Relaxed structures: P4/mmm TiAl(110) on P4/mmm MnPd(001)

1 cell of TiAl(110) on 1 of MnPd(001), with [001] along [110]; the film is strained by +1.3% and −1.1% in the plane and +0.0% along its normal. The learned potential PET-MAD placed the film on the substrate, for up to three pairs of terminations. DFT then relaxed up to 6 Å on each side of the interface, with the rest of the substrate held and the rest of the film rigid, and the same atoms of each slab alone.

The interface (6 Al, 8 Mn, 8 Pd and 6 Ti atoms), relaxed in r2SCAN+rVV10:
28
Lattice="4.0187 0 0 0 4.0187 0 0 0 38.4" pbc="T T F"
Pd 2.009 0 7.061
Pd 0 2.009 7.061
Mn 0 0 8.861
Mn 2.009 2.009 8.861
Pd 2.009 0 10.66
Pd 0 2.009 10.66
Mn 0 0 12.46
Mn 2.009 2.009 12.46
Pd 2.009 0 14.26
Pd 0 2.009 14.26
Mn 0 0 16.047
Mn 2.01 2.009 16.049
Pd 0.001 2.009 17.816
Pd 2.01 4.018 17.856
Mn 2.01 2.008 19.625
Mn 0.001 4.018 19.633
Al 0.002 2.008 21.553
Ti 2.011 4.017 21.669
Ti 2.011 2.007 23.616
Al 0.002 4.016 23.611
Al 0.002 2.007 25.578
Ti 2.011 4.016 25.601
Ti 2.012 2.006 27.566
Al 0.001 4.017 27.569
Ti 2.01 4.016 29.529
Al 0.001 2.007 29.57
Ti 2.007 2.004 31.501
Al 4.016 4.015 31.499

The strained slab of P4/mmm TiAl(110) alone (6 Al and 6 Ti atoms), relaxed in r2SCAN+rVV10:
12
Lattice="4.0187 0 0 0 4.0187 0 0 0 23.04" pbc="T T F"
Al 0.003 2.006 6.6
Ti 2.012 4.015 6.614
Al 0.003 4.015 8.508
Ti 2.012 2.005 8.573
Al 0.003 2.005 10.52
Ti 2.012 4.014 10.53
Ti 2.014 2.004 12.495
Al 0.002 4.014 12.497
Al 0.002 2.004 14.499
Ti 2.011 4.013 14.458
Ti 2.008 2.001 16.43
Al 4.017 4.012 16.428
